Relaxed surfaces of Ag2Ta4O11 (R-3c)

Miller indices refer to the conventional cell with roughly a = 6.2 Å, c = 36.9 Å. A slab's termination, or an adsorbate's site, needn't be the most stable one. Unless it was free, the lattice is the bulk crystal's, which may come from another functional.

A (10-14) slab (12 Ag, 66 O and 24 Ta atoms), relaxed in r2SCAN+rVV10 with the first 40 atoms held:
102
Lattice="6.193 0 0 0 14.213 0 0 0 28.3811" pbc="T T F"
O 3.868 2.881 11.661
O 2.325 9.988 11.661
O 1.614 0.89 12.085
O 5.545 5.375 12.1
O 4.579 7.997 12.085
O 0.648 12.481 12.1
Ta 0 0 12.815
O 1.554 3.553 12.815
Ta 5.354 3.553 12.815
Ta 0 7.107 12.815
Ta 0.839 10.66 12.815
O 4.639 10.66 12.815
O 5.545 1.732 13.53
O 1.614 6.216 13.546
O 0.648 8.838 13.53
O 4.579 13.323 13.546
O 3.868 4.225 13.97
O 2.325 11.332 13.97
Ag 3.097 1.05 14.272
Ag 3.097 8.157 14.272
O 0 4.132 14.547
Ta 1.968 4.537 14.505
O 5.227 6.781 14.516
O 0 11.238 14.547
Ta 4.225 11.643 14.505
O 0.966 13.888 14.516
O 2.131 3.024 15.749
O 3.097 5.673 15.719
O 4.062 10.13 15.749
O 3.097 12.78 15.719
Ta 5.064 5.268 15.761
Ta 1.129 12.375 15.761
Ag 0 1.648 15.993
Ag 0 8.755 15.993
O 0.771 5.58 16.296
O 5.422 12.686 16.296
O 3.745 0.967 16.735
O 4.711 3.589 16.72
O 2.448 8.073 16.735
O 1.482 10.695 16.72
O 1.816 4.704 6.916
O 4.377 11.811 6.916
O 2.652 2.145 7.291
O 3.541 9.252 7.291
Ag 6.173 5.401 7.708
Ag 0.02 12.508 7.708
Ta 3.002 3.98 8.048
O 4.033 5.78 8.045
Ta 3.191 11.087 8.048
O 2.16 12.886 8.045
O 4.487 0.303 8.305
Ta 2.6 0.572 8.301
O 1.706 7.41 8.305
Ta 3.593 7.679 8.301
O 4.767 3.116 8.651
O 1.426 10.222 8.651
O 0.781 1.081 9.051
O 5.412 8.188 9.051
Ta 5.259 1.583 9.67
O 2.167 3.915 9.715
Ta 0.934 8.689 9.67
O 4.026 11.021 9.715
O 3.101 1.265 10.006
O 3.092 8.371 10.006
O 0.047 2.822 11.02
O 6.146 9.929 11.02
O 5.207 0.306 11.171
Ta 2.027 2.56 11.197
O 0.986 7.413 11.171
Ta 4.166 9.666 11.197
Ag 3.084 6.097 11.499
Ag 3.109 13.204 11.499
Ta 3.028 2.691 17.454
Ta 2.285 6.263 17.477
O 4.521 6.257 17.466
Ta 3.165 9.797 17.454
O 1.672 13.364 17.466
Ta 3.908 13.369 17.477
O 2.434 4.442 18.158
O 3.759 11.548 18.158
O 1.641 1.751 18.371
O 4.552 8.857 18.371
O 0.718 6.906 18.523
O 5.475 14.012 18.523
Ag 0.142 3.776 18.713
Ag 6.051 10.883 18.713
O 4.336 2.451 18.984
O 1.857 9.557 18.984
Ta 5.067 6.971 19.249
Ta 1.126 14.077 19.249
O 3.009 6.922 19.441
O 3.184 14.029 19.441
Ta 4.53 1.058 20.186
O 5.173 5.4 20.176
Ta 1.663 8.164 20.186
O 1.02 12.506 20.176
O 0.193 0.943 20.599
O 6 8.05 20.599
Ag 4.402 3.807 21.308
Ag 1.791 10.913 21.308
O 3.799 1.75 21.674
O 2.394 8.857 21.674

A (10-14) slab (12 Ag, 66 O and 24 Ta atoms), relaxed in r2SCAN+rVV10:
102
Lattice="6.193 0 0 0 14.213 0 0 0 30.0383" pbc="T T F"
O 5.588 0.593 7.426
O 0.605 7.7 7.426
Ag 0.894 1.997 8.067
Ag 5.299 9.104 8.067
O 2.967 0.295 8.708
O 3.226 7.401 8.708
Ta 1.305 7.02 8.934
Ta 4.888 14.126 8.934
O 1.761 5.14 9.098
O 4.432 12.247 9.098
O 2.232 2.586 9.732
O 3.961 9.692 9.732
O 5.69 6.726 9.895
O 0.503 13.832 9.895
O 4.73 1.183 10.347
O 1.463 8.29 10.347
Ta 2.063 0.626 10.381
Ta 4.13 7.733 10.381
Ta 2.781 4.262 10.51
Ta 3.413 11.369 10.51
O 4.496 3.663 11.111
O 3.317 6.133 11.071
O 1.697 10.769 11.111
O 2.876 13.239 11.071
O 0.71 1.585 11.699
O 5.483 8.692 11.699
Ag 5.977 5.533 11.918
Ag 0.216 12.64 11.918
O 3.001 1.414 12.083
Ta 4.945 1.922 12.092
O 1.82 4.144 12.084
O 3.192 8.521 12.083
Ta 1.248 9.029 12.092
O 4.373 11.251 12.084
O 5.197 0.377 13.333
Ta 1.822 2.51 13.318
O 6.063 3.049 13.295
O 0.996 7.484 13.333
Ta 4.371 9.616 13.318
O 0.13 10.156 13.295
Ag 3.081 6.092 13.526
Ag 3.112 13.199 13.526
O 3.731 2.935 13.806
O 2.462 10.041 13.806
O 1.606 0.912 14.348
O 5.452 5.394 14.33
O 4.587 8.018 14.348
O 0.741 12.501 14.33
Ta 0 0 15.019
O 1.414 3.553 15.019
Ta 5.233 3.553 15.019
Ta 0 7.107 15.019
Ta 0.96 10.66 15.019
O 4.779 10.66 15.019
O 5.452 1.712 15.709
O 1.606 6.195 15.691
O 0.741 8.819 15.709
O 4.587 13.301 15.691
O 3.731 4.172 16.232
O 2.462 11.278 16.232
Ag 3.081 1.014 16.512
Ag 3.112 8.121 16.512
O 6.063 4.057 16.744
Ta 1.822 4.597 16.72
O 5.197 6.729 16.705
O 0.13 11.164 16.744
Ta 4.371 11.703 16.72
O 0.996 13.836 16.705
Ta 4.945 5.184 17.947
Ta 1.248 12.291 17.947
O 1.82 2.963 17.955
O 3.001 5.692 17.955
O 4.373 10.069 17.955
O 3.192 12.799 17.955
Ag 5.977 1.573 18.12
Ag 0.216 8.68 18.12
O 0.71 5.521 18.34
O 5.483 12.628 18.34
O 4.496 3.444 18.928
O 1.697 10.55 18.928
O 3.317 0.974 18.968
O 2.876 8.08 18.968
Ta 2.781 2.844 19.528
Ta 3.413 9.951 19.528
O 4.73 5.923 19.691
Ta 2.063 6.48 19.658
O 1.463 13.03 19.691
Ta 4.13 13.587 19.658
O 5.69 0.381 20.144
O 0.503 7.487 20.144
O 2.232 4.521 20.306
O 3.961 11.627 20.306
O 1.761 1.966 20.941
O 4.432 9.073 20.941
Ta 1.305 0.087 21.104
Ta 4.888 7.194 21.104
O 2.967 6.812 21.33
O 3.226 13.918 21.33
Ag 0.894 5.109 21.972
Ag 5.299 12.216 21.972
O 5.588 6.513 22.613
O 0.605 13.62 22.613

A (01-12) slab (8 Ag, 44 O and 16 Ta atoms), relaxed in r2SCAN+rVV10 with the first 26 atoms held:
68
Lattice="6.193 0 0 0 12.7928 0 0 0 25.2167" pbc="T T F"
O 1.614 3.755 10.71
O 1.482 10.151 10.71
Ta 0 4.897 10.852
Ta 3.097 11.294 10.852
O 4.579 6.04 10.994
O 4.711 12.437 10.994
Ta 5.064 1.496 11.549
Ta 4.225 7.892 11.549
O 3.097 1.806 11.814
O 5.227 3.441 11.788
O 0 8.202 11.814
O 4.062 9.837 11.788
O 0.771 1.323 12.144
O 2.325 7.719 12.144
Ag 3.097 4.565 12.617
O 0.648 5.573 12.6
Ag 0 10.962 12.617
O 2.448 11.969 12.6
Ta 2.258 0.95 13.427
O 4.651 0.95 13.427
Ta 0.839 7.346 13.427
O 4.639 7.346 13.427
Ag 0 3.73 14.236
Ag 3.097 10.127 14.236
O 2.448 2.723 14.254
O 0.648 9.119 14.254
O 5.023 2.21 6.84
O 4.266 8.606 6.84
O 1.42 2.573 8.319
O 1.676 8.969 8.319
Ta 5.605 2.611 8.413
Ta 3.685 9.007 8.413
O 5.441 4.408 9.079
O 3.848 10.804 9.079
Ag 3.074 5.173 9.273
Ag 0.022 11.569 9.273
O 3.939 2.13 9.573
O 5.351 8.526 9.573
O 0.019 1.36 9.872
O 3.078 7.756 9.872
Ta 2.036 1.91 9.991
O 0.928 6.369 9.99
Ta 1.061 8.306 9.991
O 2.168 12.765 9.99
O 0.744 0.701 14.707
O 2.352 7.098 14.707
O 3.099 0.313 15.28
Ta 5.107 0.502 15.332
O 4.211 4.947 15.252
O 6.19 6.709 15.28
Ta 4.182 6.899 15.332
O 5.078 11.344 15.252
O 4.765 2.425 15.948
Ta 3.016 3.417 15.853
O 4.524 8.821 15.948
Ta 0.081 9.813 15.853
O 1.717 4.749 16.042
O 1.379 11.145 16.042
Ta 1.737 0.252 16.775
Ta 1.36 6.648 16.775
O 2.162 2.178 17.034
O 0.935 8.574 17.034
O 6.03 0.35 17.065
O 3.26 6.746 17.065
Ag 5.876 3.878 17.28
Ag 3.413 10.275 17.28
O 0.43 5.83 18.062
O 2.666 12.227 18.062

A (11-20) slab (16 Ag, 88 O and 32 Ta atoms), relaxed in r2SCAN+rVV10 with the first 62 atoms held:
136
Lattice="10.7267 0 0 3.5756 12.283 0 0 0 28.8404" pbc="T T F"
Ta 1.62 3.071 11.743
Ta 5.531 3.071 11.743
O 1.306 1.137 11.906
O 5.845 5.005 11.906
Ta 8.939 3.071 12.033
O 9.391 9.212 12.101
O 12.062 9.212 12.101
O 9.237 1.137 12.223
O 8.641 5.005 12.223
Ta 0 0 12.872
Ag 3.576 0.175 12.872
O 7.151 2.7 12.872
O 10.727 3.442 12.872
Ag 3.576 5.967 12.872
Ta 7.151 6.141 12.872
Ag 10.727 6.316 12.872
O 3.576 8.841 12.872
O 7.151 9.583 12.872
Ag 10.727 12.108 12.872
O 5.662 7.278 13.52
O 5.065 11.146 13.52
O 2.24 3.071 13.643
O 4.911 3.071 13.643
Ta 5.363 9.212 13.711
O 8.457 7.278 13.838
O 12.996 11.146 13.838
Ta 8.772 9.212 14.001
Ta 12.682 9.212 14.001
O 8.939 3.071 14.426
O 12.698 7.278 14.354
O 10.727 9.212 14.414
O 8.756 11.146 14.354
O 10.91 1.137 14.486
O 6.968 5.005 14.486
Ta 6.984 3.071 14.84
Ta 10.894 3.071 14.84
O 6.67 1.137 15.003
O 11.208 5.005 15.003
Ta 3.576 3.071 15.129
O 4.028 9.212 15.197
O 6.699 9.212 15.197
O 3.874 1.137 15.32
O 3.277 5.005 15.32
Ta 5.363 0 15.968
Ag 8.939 0.175 15.968
O 1.788 2.7 15.968
O 5.363 3.442 15.968
Ag 8.939 5.967 15.968
Ta 1.788 6.141 15.968
Ag 5.363 6.316 15.968
O 8.939 8.841 15.968
O 12.514 9.583 15.968
Ag 5.363 12.108 15.968
O 11.025 7.278 16.617
O 10.428 11.146 16.617
O 7.603 3.071 16.74
O 10.275 3.071 16.74
Ta 10.727 9.212 16.807
O 3.094 7.278 16.934
O 7.633 11.146 16.934
Ta 3.408 9.212 17.097
Ta 7.318 9.212 17.097
O 1.923 2.936 7.484
O 5.228 3.206 7.484
O 8.939 3.071 8.196
Ta 3.576 3.071 8.434
O 10.832 1.04 8.748
Ta 10.891 2.854 8.671
Ta 6.987 3.288 8.671
O 7.046 5.102 8.748
O 6.688 1.128 8.82
O 11.189 5.014 8.82
O 3.905 1.139 8.926
O 3.246 5.003 8.926
Ag 8.868 0.158 9.58
Ag 9.01 5.983 9.58
O 8.896 8.784 9.733
O 12.557 9.64 9.733
Ta 5.376 0.243 9.806
O 1.91 2.877 9.84
O 5.241 3.265 9.84
Ta 1.775 5.899 9.806
Ag 5.29 6.204 9.762
Ag 5.437 12.221 9.762
O 11.183 7.399 10.049
O 10.27 11.025 10.049
O 3.158 7.362 10.342
O 7.569 11.062 10.342
Ta 10.727 9.212 10.548
O 7.556 3.03 10.579
O 10.321 3.111 10.579
O 5.363 9.212 10.761
Ta 3.284 9.221 10.911
Ta 7.442 9.204 10.911
O 7.291 7.292 11.294
O 3.436 11.132 11.294
O 5.51 1.005 11.51
O 1.641 5.137 11.51
O 3.576 3.071 11.606
O 5.363 9.212 17.235
O 7.298 7.146 17.331
O 3.428 11.278 17.331
O 5.503 1.151 17.546
O 1.648 4.991 17.546
Ta 1.496 3.079 17.929
Ta 5.655 3.062 17.929
O 3.576 3.071 18.079
Ta 8.939 3.071 18.293
O 9.344 9.172 18.262
O 12.109 9.253 18.262
O 1.37 1.221 18.498
O 5.781 4.921 18.498
O 9.395 1.258 18.791
O 8.482 4.884 18.791
Ta 7.164 6.384 19.034
O 3.698 9.018 19.001
O 7.029 9.406 19.001
Ta 3.563 12.04 19.034
Ag 3.502 0.062 19.079
O 7.108 2.642 19.107
O 10.769 3.499 19.107
Ag 3.649 6.079 19.079
Ag 10.656 6.3 19.26
Ag 10.797 12.125 19.26
O 5.693 7.28 19.915
O 5.034 11.144 19.915
O 8.476 7.269 20.02
O 12.977 11.155 20.02
O 12.619 7.181 20.092
O 8.834 11.243 20.092
Ta 12.678 8.995 20.17
Ta 8.775 9.429 20.17
Ta 5.363 9.212 20.406
O 10.727 9.212 20.644
O 3.711 9.077 21.356
O 7.016 9.347 21.356

A (11-26) slab (16 Ag, 88 O and 32 Ta atoms), relaxed in r2SCAN+rVV10 with the first 56 atoms held:
136
Lattice="10.7267 0 0 3.5756 13.7559 0 0 0 26.2941" pbc="T T F"
Ta 10.727 0.878 11.131
O 5.815 7.786 11.071
O 8.487 7.786 11.071
Ta 3.408 0.747 11.39
Ta 7.318 0.747 11.39
O 10.245 5.447 11.414
Ag 5.363 3.841 11.686
O 7.449 5.304 11.697
Ag 7.151 10.719 11.686
O 5.363 0.561 11.759
O 10.428 2.69 11.832
Ta 8.939 3.997 11.765
Ag 1.788 4.153 11.843
O 12.514 7.434 11.77
Ta 10.727 10.875 11.765
Ag 3.576 11.031 11.843
O 7.633 2.547 12.115
Ta 3.743 7.247 12.139
Ta 10.559 7.247 12.139
Ta 7.151 7.117 12.398
O 1.336 0.208 12.458
O 9.391 0.208 12.458
O 3.392 2.315 12.576
O 10.544 9.133 12.694
O 9.237 11.599 12.855
O 5.363 6.408 12.98
O 7.151 13.286 12.98
O 12.033 11.456 13.139
O 4.057 8.901 13.155
O 7.151 0.193 13.314
O 8.939 7.071 13.314
O 6.853 8.758 13.439
O 5.546 11.223 13.6
O 9.122 4.286 13.718
O 3.123 6.392 13.836
O 11.179 6.392 13.836
Ta 8.939 13.24 13.896
O 4.882 4.053 14.179
Ta 5.531 13.109 14.155
Ta 12.347 13.109 14.155
Ag 10.727 2.447 14.451
Ta 3.576 2.603 14.53
O 2.086 3.91 14.462
O 7.151 6.04 14.535
Ag 12.514 9.325 14.451
Ta 5.363 9.481 14.53
O 3.576 12.923 14.524
O 5.065 1.296 14.597
Ag 7.151 2.759 14.608
Ag 8.939 9.637 14.608
O 2.269 1.153 14.88
Ta 5.196 5.853 14.904
Ta 9.106 5.853 14.904
Ta 1.788 5.723 15.163
O 7.603 12.57 15.223
O 10.275 12.57 15.223
O 3.795 2.384 7.392
O 6.959 2.711 7.483
O 8.934 0.546 7.687
O 6.736 11.802 7.671
O 1.904 0.395 8.076
Ag 13.012 12.203 8.121
O 13.25 10.029 8.184
O 11.009 2.622 8.298
O 10.639 9.141 8.288
O 9.014 6.705 8.424
O 4.873 7.066 8.367
Ta 5.283 2.634 8.479
Ta 8.441 2.033 8.56
Ta 2.055 2.209 8.558
O 2.08 6.976 8.642
O 2.505 4.253 8.747
Ag 8.436 11.23 8.804
O 5.178 4.43 8.933
Ag 10.66 5.079 8.903
Ag 7.225 5.525 8.904
Ta 5.573 12.378 8.918
O 7.189 8.793 8.955
Ta 3.477 5.831 9.098
Ta 12.344 8.881 9.241
Ta 9.156 8.321 9.258
Ta 5.361 8.616 9.414
O 5.053 10.525 9.481
O 6.701 1.554 9.589
O 4.075 1.837 9.837
O 8.756 3.643 9.789
O 3.905 13.114 9.996
O 8.978 1.08 10.224
O 10.768 7.793 10.257
O 3.567 8.296 10.319
O 6.699 12.874 10.347
O 1.744 1.705 10.44
O 9.402 10.288 10.442
O 12.203 10.128 10.711
O 10.975 12.665 10.933
O 3.68 5.587 10.954
O 8.835 1.014 15.34
O 5.115 7.692 15.361
O 3.887 10.228 15.583
O 10.77 4.896 15.854
O 9.391 7.482 15.947
O 6.688 10.069 15.852
O 12.523 12.061 15.975
O 5.322 12.564 16.037
O 3.537 5.521 16.07
O 12.185 7.242 16.298
O 3.758 2.958 16.505
O 8.439 4.764 16.457
O 5.813 5.047 16.705
O 11.037 9.832 16.813
Ta 10.729 11.741 16.88
Ta 6.934 12.035 17.036
Ta 3.746 11.476 17.053
Ta 9.037 0.769 17.196
O 8.901 11.564 17.339
Ag 5.289 1.076 17.39
Ag 1.854 1.521 17.391
O 7.336 2.171 17.361
Ta 10.517 7.979 17.376
O 10.01 2.347 17.547
Ag 7.654 9.126 17.49
Ta 10.459 4.392 17.736
Ta 4.074 4.567 17.734
O 14.01 13.38 17.652
Ta 7.232 3.967 17.815
O 11.217 13.29 17.927
O 7.076 13.652 17.87
O 1.505 3.978 17.996
O 5.451 11.215 18.006
O 2.84 10.327 18.11
O 10.61 6.206 18.218
Ag 3.078 8.153 18.173
O 3.581 6.054 18.607
O 9.354 8.555 18.623
O 5.556 3.89 18.811
O 8.72 4.216 18.902
